Relaxed structures: Pm-3m VRh3(110) on I41/amd YSi2(001)

3 cells of VRh3(110) on 4 of YSi2(001), with [1-10] along [1-10]; the film is strained by +4.9% and −1.1% in the plane and −0.5% along its normal. The learned potential PET-MAD placed the film on the substrate, for up to three pairs of terminations. DFT then relaxed up to 6 Å on each side of the interface, with the rest of the substrate held and the rest of the film rigid, and the same atoms of each slab alone.

The interface (45 Rh, 32 Si, 15 V and 16 Y atoms), relaxed in r2SCAN+rVV10:
108
Lattice="3.9527 3.9527 0 -7.9054 7.9054 0 0 0 40.32" pbc="T T F"
Si -1.973 3.947 7.191
Si 1.979 3.947 7.191
Si -5.926 7.9 7.191
Si -1.973 7.899 7.191
Y 0.004 1.973 8.287
Y -3.948 5.926 8.287
Y 0.004 5.926 8.287
Y -3.948 9.879 8.287
Si -1.973 3.949 9.479
Si 1.98 3.949 9.479
Si -5.926 7.902 9.479
Si -1.973 7.902 9.479
Si -1.973 1.973 10.728
Si -5.926 5.926 10.728
Si -1.973 5.926 10.728
Si -5.926 9.879 10.728
Y 0 3.951 11.92
Y 3.953 3.951 11.92
Y -3.953 7.904 11.92
Y 0 7.904 11.92
Si -1.976 1.976 13.037
Si 1.976 1.976 13.037
Si -5.929 5.929 13.037
Si -1.976 5.929 13.037
Si 0 1.976 14.289
Si -3.953 5.929 14.289
Si 0 5.929 14.289
Si -3.953 9.882 14.289
Y -5.984 7.917 15.325
Y -1.928 7.906 15.327
Y -1.94 3.94 15.395
Y 1.981 3.941 15.416
Si 0.067 5.879 16.604
Si -3.936 6.088 16.558
Si 0.023 1.933 16.668
Si -3.976 8.396 17.357
Si -3.919 3.976 17.658
Si -4.006 11.688 17.722
Si -0.026 3.94 17.894
Y -5.849 6.038 18.633
Y -2.006 5.967 18.713
Y 1.903 1.992 18.989
Y 1.951 5.943 19.093
Si -3.823 8.07 19.66
Si -0.276 7.968 19.981
Si -3.837 11.65 20.265
Si -0.175 4.014 20.41
Si -3.984 6.121 20.964
Rh -5.59 7.745 21.221
Rh 0.165 1.878 21.448
Rh 2.014 4.014 21.433
Rh -2.368 4.414 21.378
Rh -0.242 6.227 21.413
Rh -3.094 9.38 21.424
V -2.04 2.243 22.842
Rh -2.727 6.927 22.76
V -0.903 8.619 22.878
Rh -5.387 9.647 22.904
V -3.651 11.441 22.945
Rh -0.245 4.093 22.974
Rh -5.138 7.202 24.015
Rh -2.525 4.559 24.098
Rh -0.509 6.488 24.112
Rh -3.117 9.149 24.097
Rh 0.188 1.858 24.158
Rh 2.103 3.948 24.165
Rh -4.787 4.893 25.407
V -2.845 6.828 25.393
Rh -7.42 7.48 25.45
V -5.426 9.471 25.412
Rh -2.147 2.271 25.461
V -0.256 4.143 25.495
Rh 0.142 1.903 26.763
Rh 2.118 3.879 26.764
Rh -2.494 4.538 26.763
Rh -0.517 6.514 26.764
Rh -5.129 7.173 26.763
Rh -3.152 9.149 26.764
V -2.165 2.232 28.09
Rh -0.189 4.208 28.089
V -4.8 4.867 28.09
Rh -2.825 6.843 28.089
V -7.435 7.502 28.09
Rh -5.46 9.479 28.089
Rh 0.15 1.911 29.417
Rh 2.108 3.869 29.416
Rh -2.485 4.546 29.417
Rh -0.528 6.504 29.416
Rh -5.12 7.182 29.417
Rh -3.163 9.139 29.416
Rh -2.167 2.23 30.708
V -0.189 4.209 30.742
Rh -4.803 4.865 30.708
V -2.825 6.844 30.742
Rh -7.438 7.5 30.708
V -5.46 9.479 30.742
Rh 0.107 1.866 32.126
Rh 2.149 3.909 32.129
Rh -2.528 4.501 32.126
Rh -0.486 6.544 32.129
Rh -5.163 7.136 32.126
Rh -3.121 9.179 32.129
V -2.166 2.231 33.103
V -4.801 4.866 33.103
V -7.436 7.501 33.103
Rh -0.191 4.203 33.232
Rh -2.826 6.838 33.232
Rh -5.461 9.473 33.232

The strained slab of Pm-3m VRh3(110) alone (45 Rh and 15 V atoms), relaxed in r2SCAN+rVV10:
60
Lattice="3.9527 3.9527 0 -7.9054 7.9054 0 0 0 25.6" pbc="T T F"
Rh 0.087 1.833 6.976
Rh 2.2 3.932 6.973
Rh -2.54 4.46 6.975
Rh -0.444 6.576 6.974
Rh -5.182 7.102 6.972
Rh -3.073 9.204 6.976
V -2.164 2.212 8.122
V -4.775 4.87 8.122
V -7.417 7.499 8.122
Rh -0.169 4.206 8.236
Rh -2.815 6.83 8.236
Rh -5.447 9.469 8.236
Rh 0.165 1.909 9.538
Rh 2.122 3.857 9.539
Rh -2.465 4.538 9.538
Rh -0.519 6.497 9.539
Rh -5.106 7.176 9.538
Rh -3.152 9.126 9.539
Rh -2.155 2.22 10.848
V -0.163 4.212 10.809
Rh -4.782 4.863 10.849
V -2.819 6.826 10.809
Rh -7.421 7.495 10.849
V -5.446 9.47 10.809
Rh 0.155 1.895 12.156
Rh 2.132 3.871 12.157
Rh -2.48 4.531 12.156
Rh -0.503 6.506 12.157
Rh -5.115 7.166 12.156
Rh -3.139 9.142 12.157
V -2.151 2.224 13.483
Rh -0.175 4.201 13.483
V -4.786 4.859 13.483
Rh -2.811 6.836 13.483
V -7.421 7.495 13.483
Rh -5.446 9.471 13.483
Rh 0.164 1.904 14.81
Rh 2.122 3.861 14.81
Rh -2.471 4.539 14.81
Rh -0.514 6.496 14.81
Rh -5.106 7.174 14.81
Rh -3.149 9.132 14.81
Rh -2.153 2.223 16.101
V -0.176 4.201 16.135
Rh -4.789 4.858 16.101
V -2.811 6.836 16.135
Rh -7.424 7.493 16.101
V -5.446 9.472 16.135
Rh 0.121 1.858 17.519
Rh 2.163 3.902 17.522
Rh -2.514 4.494 17.519
Rh -0.472 6.537 17.522
Rh -5.15 7.129 17.519
Rh -3.107 9.172 17.522
V -2.152 2.223 18.497
V -4.787 4.858 18.497
V -7.422 7.493 18.497
Rh -0.177 4.196 18.626
Rh -2.812 6.831 18.626
Rh -5.448 9.466 18.626

The interface (45 Rh, 32 Si, 15 V and 16 Y atoms), relaxed in r2SCAN+rVV10:
108
Lattice="3.9527 3.9527 0 -7.9054 7.9054 0 0 0 40.32" pbc="T T F"
Si -1.973 3.947 6.83
Si 1.979 3.947 6.83
Si -5.926 7.9 6.83
Si -1.973 7.899 6.83
Y 0.004 1.973 7.926
Y -3.948 5.926 7.926
Y 0.004 5.926 7.926
Y -3.948 9.879 7.926
Si -1.973 3.949 9.118
Si 1.98 3.949 9.118
Si -5.926 7.902 9.118
Si -1.973 7.902 9.118
Si -1.973 1.973 10.367
Si -5.926 5.926 10.367
Si -1.973 5.926 10.367
Si -5.926 9.879 10.367
Y 0 3.951 11.559
Y 3.953 3.951 11.559
Y -3.953 7.904 11.559
Y 0 7.904 11.559
Si -1.976 1.976 12.676
Si 1.976 1.976 12.676
Si -5.929 5.929 12.676
Si -1.976 5.929 12.676
Si 0 1.976 13.928
Si -3.953 5.929 13.928
Si 0 5.929 13.928
Si -3.953 9.882 13.928
Y -1.956 3.98 15.074
Y 1.969 3.972 15.051
Y -5.941 7.895 15.069
Y -1.995 7.894 15.068
Si -3.981 9.801 16.243
Si 0.015 2.061 16.26
Si -3.975 5.869 16.275
Si 0.033 6.06 16.284
Si 3.897 3.942 17.362
Si 0.024 4.038 17.535
Si -3.989 7.865 17.579
Si -3.915 4.015 17.817
Y -1.941 5.974 18.399
Y -1.975 2.036 18.491
Y 1.953 1.991 18.543
Y -2.026 9.84 18.491
Si 0.073 0.105 19.66
Rh -3.645 4.311 20.241
Rh -0.543 2.098 20.783
Si 1.054 3.839 20.772
Rh -5.851 7.387 20.774
Si -4.125 9 20.78
Si -1.263 6.698 21.022
Rh 3.212 3.26 21.661
Rh 0.775 5.926 21.732
Rh -2.037 8.726 21.745
V -1.499 4.167 21.831
V -3.795 6.462 21.85
V 1.36 1.401 22.062
Rh -3.62 4.339 23.071
Rh 0.921 3.649 23.191
Rh -4.311 8.878 23.198
Rh -1.04 1.585 23.288
Rh -1.647 6.31 23.275
Rh -6.375 6.929 23.286
V 3.259 3.314 24.517
Rh -1.361 3.958 24.492
Rh -4.006 6.594 24.495
Rh 1.315 1.372 24.559
V 0.704 5.965 24.55
V -1.986 8.665 24.553
Rh -3.67 4.29 25.805
Rh -1.008 1.692 25.88
Rh 0.947 3.679 25.873
Rh -1.695 6.264 25.891
Rh -6.272 6.951 25.878
Rh -4.283 8.907 25.875
V 1.293 1.347 27.188
Rh 3.268 3.323 27.188
V -1.342 3.982 27.188
Rh 0.633 5.959 27.188
V -3.977 6.617 27.188
Rh -2.002 8.594 27.188
Rh -1.006 1.683 28.482
Rh 0.968 3.657 28.511
Rh -3.642 4.318 28.482
Rh -1.667 6.292 28.511
Rh -6.277 6.953 28.482
Rh -4.303 8.927 28.511
Rh 1.296 1.351 29.795
Rh -1.34 3.987 29.795
Rh -3.975 6.622 29.795
V 3.254 3.308 29.868
V 0.619 5.943 29.868
V -2.016 8.578 29.868
Rh -1.055 1.632 31.088
Rh -3.69 4.268 31.088
Rh -6.325 6.903 31.088
Rh 0.97 3.658 31.202
Rh -1.665 6.293 31.202
Rh -4.3 8.928 31.202
V 1.298 1.352 32.307
V -1.337 3.988 32.307
V -3.972 6.623 32.307
Rh 3.323 3.373 32.422
Rh 0.688 6.008 32.422
Rh -1.947 8.643 32.422
Rh -0.527 2.163 33.556
Rh -3.163 4.798 33.556
Rh -5.798 7.433 33.556

The strained slab of Pm-3m VRh3(110) alone (45 Rh and 15 V atoms), relaxed in r2SCAN+rVV10:
60
Lattice="3.9527 3.9527 0 -7.9054 7.9054 0 0 0 25.92" pbc="T T F"
Rh -0.718 2.327 6.614
Rh -3.147 4.56 6.571
Rh -5.502 7.712 6.658
Rh 3.333 3.439 7.703
Rh 0.564 5.928 7.722
Rh -1.931 8.668 7.716
V -1.241 4.201 7.799
V -3.929 6.489 7.84
V 1.15 1.367 7.859
Rh -4.31 8.953 8.923
Rh 0.985 3.622 8.963
Rh -1.713 6.364 9.007
Rh -6.334 6.917 9.021
Rh -1.13 1.642 9.071
Rh -3.707 4.241 9.072
V 3.282 3.352 10.241
Rh 1.27 1.346 10.32
Rh -1.328 4.025 10.343
V 0.582 5.922 10.317
Rh -4.007 6.63 10.322
V -2.007 8.652 10.265
Rh -4.329 8.934 11.638
Rh -1.029 1.708 11.666
Rh 0.958 3.655 11.654
Rh -3.648 4.326 11.667
Rh -1.705 6.306 11.668
Rh -6.3 6.96 11.652
V 1.279 1.363 12.974
Rh 3.254 3.34 12.974
V -1.356 3.998 12.974
Rh 0.619 5.975 12.974
V -3.991 6.634 12.974
Rh -2.016 8.61 12.974
Rh -1.021 1.699 14.267
Rh 0.953 3.673 14.296
Rh -3.656 4.334 14.267
Rh -1.682 6.308 14.296
Rh -6.291 6.97 14.267
Rh -4.317 8.943 14.296
Rh 1.281 1.368 15.581
Rh -1.354 4.003 15.581
Rh -3.989 6.638 15.581
V 3.24 3.324 15.653
V 0.605 5.959 15.653
V -2.03 8.594 15.653
Rh -1.069 1.649 16.874
Rh -3.704 4.284 16.874
Rh -6.339 6.919 16.874
Rh 0.956 3.674 16.988
Rh -1.679 6.309 16.988
Rh -4.315 8.945 16.988
V 1.284 1.369 18.092
V -1.351 4.004 18.092
V -3.986 6.639 18.092
Rh 3.309 3.389 18.208
Rh 0.674 6.024 18.208
Rh -1.962 8.66 18.208
Rh -0.542 2.179 19.341
Rh -3.177 4.814 19.341
Rh -5.812 7.449 19.341

The interface (45 Rh, 32 Si, 15 V and 16 Y atoms), relaxed in r2SCAN+rVV10:
108
Lattice="3.9527 3.9527 0 -7.9054 7.9054 0 0 0 40.32" pbc="T T F"
Si -1.973 3.947 7.081
Si 1.979 3.947 7.081
Si -5.926 7.9 7.081
Si -1.973 7.899 7.081
Y 0.004 1.973 8.177
Y -3.948 5.926 8.177
Y 0.004 5.926 8.177
Y -3.948 9.879 8.177
Si -1.973 3.949 9.369
Si 1.98 3.949 9.369
Si -5.926 7.902 9.369
Si -1.973 7.902 9.369
Si -1.973 1.973 10.618
Si -5.926 5.926 10.618
Si -1.973 5.926 10.618
Si -5.926 9.879 10.618
Y 0 3.951 11.81
Y 3.953 3.951 11.81
Y -3.953 7.904 11.81
Y 0 7.904 11.81
Si -1.976 1.976 12.927
Si 1.976 1.976 12.927
Si -5.929 5.929 12.927
Si -1.976 5.929 12.927
Si 0 1.976 14.179
Si -3.953 5.929 14.179
Si 0 5.929 14.179
Si -3.953 9.882 14.179
Y -1.947 3.919 15.349
Y -5.966 7.927 15.306
Y -1.937 7.876 15.304
Y 1.935 3.99 15.361
Si -3.876 5.771 16.506
Si -4.039 10.024 16.497
Si -0.032 1.976 16.609
Si 0.02 5.947 16.618
Si -3.928 7.902 17.466
Si -0.005 3.961 17.884
Si 3.899 4.006 17.973
Si 0.039 7.85 18.011
Y -5.909 5.959 18.505
Y -5.925 9.835 18.945
Y -2.028 5.933 18.978
Y -1.963 1.989 19.163
Si -3.986 7.892 19.712
Si 0.042 3.985 20.419
Si -3.55 11.342 20.444
Si -0.525 8.299 20.451
Rh -2.807 9.029 21.291
Rh 2.235 3.666 21.416
Rh -0.278 6.174 21.413
V -4.962 6.887 21.621
V 0.287 1.724 21.663
V -2.23 4.229 21.664
Rh -1.936 2.013 22.742
Rh -2.633 6.583 22.681
Rh -5.261 9.208 22.677
Rh -4.55 4.597 22.824
Rh -7.253 7.29 22.815
Rh 0.019 3.96 22.905
Rh -4.914 6.933 24.122
V -2.962 8.887 24.117
Rh 0.376 1.655 24.166
V 2.32 3.604 24.156
Rh -2.284 4.316 24.169
V -0.332 6.266 24.162
Rh 1.972 5.912 25.425
Rh -2.596 6.634 25.411
Rh -5.21 9.25 25.41
Rh 0.014 3.953 25.499
Rh -4.605 4.635 25.473
Rh -7.214 7.242 25.471
V 0.349 1.654 26.784
Rh 2.324 3.631 26.784
V -2.286 4.29 26.784
Rh -0.311 6.266 26.784
V -4.921 6.925 26.784
Rh -2.946 8.901 26.784
Rh -1.956 1.984 28.11
Rh 0.02 3.96 28.11
Rh -4.591 4.62 28.11
Rh -2.615 6.595 28.11
Rh -7.227 7.255 28.11
Rh -5.25 9.23 28.11
Rh 0.345 1.651 29.403
Rh -2.29 4.287 29.403
Rh -4.925 6.922 29.403
V 2.331 3.635 29.461
V -0.304 6.27 29.461
V -2.94 8.905 29.461
Rh 0.032 3.971 30.725
Rh 1.98 5.921 30.725
Rh -2.603 6.606 30.725
Rh -0.655 8.556 30.725
Rh -5.238 9.241 30.725
Rh -3.29 11.191 30.725
Rh 2.323 3.627 32.033
Rh -0.313 6.262 32.033
Rh -2.948 8.897 32.033
V 0.36 1.664 32.142
V -2.276 4.299 32.142
V -4.911 6.934 32.142
Rh -1.896 2.042 33.287
Rh -0.042 3.896 33.292
Rh -4.531 4.677 33.287
Rh -2.677 6.531 33.292
Rh -7.166 7.312 33.287
Rh -5.312 9.166 33.292

The strained slab of Pm-3m VRh3(110) alone (45 Rh and 15 V atoms), relaxed in r2SCAN+rVV10:
60
Lattice="3.9527 3.9527 0 -7.9054 7.9054 0 0 0 25.6" pbc="T T F"
Rh 2.329 3.631 6.957
Rh -0.306 6.266 6.957
Rh -2.941 8.902 6.957
V 0.355 1.657 7.099
V -2.28 4.293 7.099
V -4.915 6.928 7.099
Rh -1.925 2.013 8.045
Rh -0.004 3.933 8.046
Rh -4.56 4.648 8.045
Rh -2.64 6.568 8.046
Rh -7.195 7.283 8.045
Rh -5.275 9.203 8.046
V 2.333 3.634 9.447
V -0.303 6.27 9.447
V -2.938 8.905 9.447
Rh 0.351 1.654 9.459
Rh -2.284 4.289 9.459
Rh -4.919 6.924 9.459
Rh -1.955 1.983 10.79
Rh 0.025 3.963 10.79
Rh -4.59 4.618 10.79
Rh -2.61 6.598 10.79
Rh -7.225 7.253 10.79
Rh -5.245 9.233 10.79
V 0.354 1.655 12.117
Rh 2.329 3.632 12.117
V -2.281 4.291 12.117
Rh -0.306 6.267 12.117
V -4.916 6.926 12.117
Rh -2.941 8.902 12.117
Rh -1.951 1.985 13.443
Rh 0.025 3.961 13.444
Rh -4.587 4.621 13.443
Rh -2.61 6.596 13.444
Rh -7.222 7.256 13.443
Rh -5.245 9.232 13.444
Rh 0.35 1.652 14.737
Rh -2.285 4.287 14.737
Rh -4.92 6.923 14.737
V 2.336 3.636 14.795
V -0.3 6.271 14.795
V -2.935 8.906 14.795
Rh -1.968 1.969 16.058
Rh 0.037 3.972 16.058
Rh -4.603 4.604 16.058
Rh -2.598 6.607 16.058
Rh -7.238 7.24 16.058
Rh -5.233 9.242 16.058
Rh 2.328 3.628 17.367
Rh -0.308 6.263 17.367
Rh -2.943 8.898 17.367
V 0.364 1.665 17.476
V -2.271 4.3 17.476
V -4.906 6.935 17.476
Rh -1.891 2.043 18.621
Rh -0.037 3.897 18.625
Rh -4.526 4.678 18.621
Rh -2.672 6.532 18.625
Rh -7.161 7.313 18.621
Rh -5.307 9.168 18.625
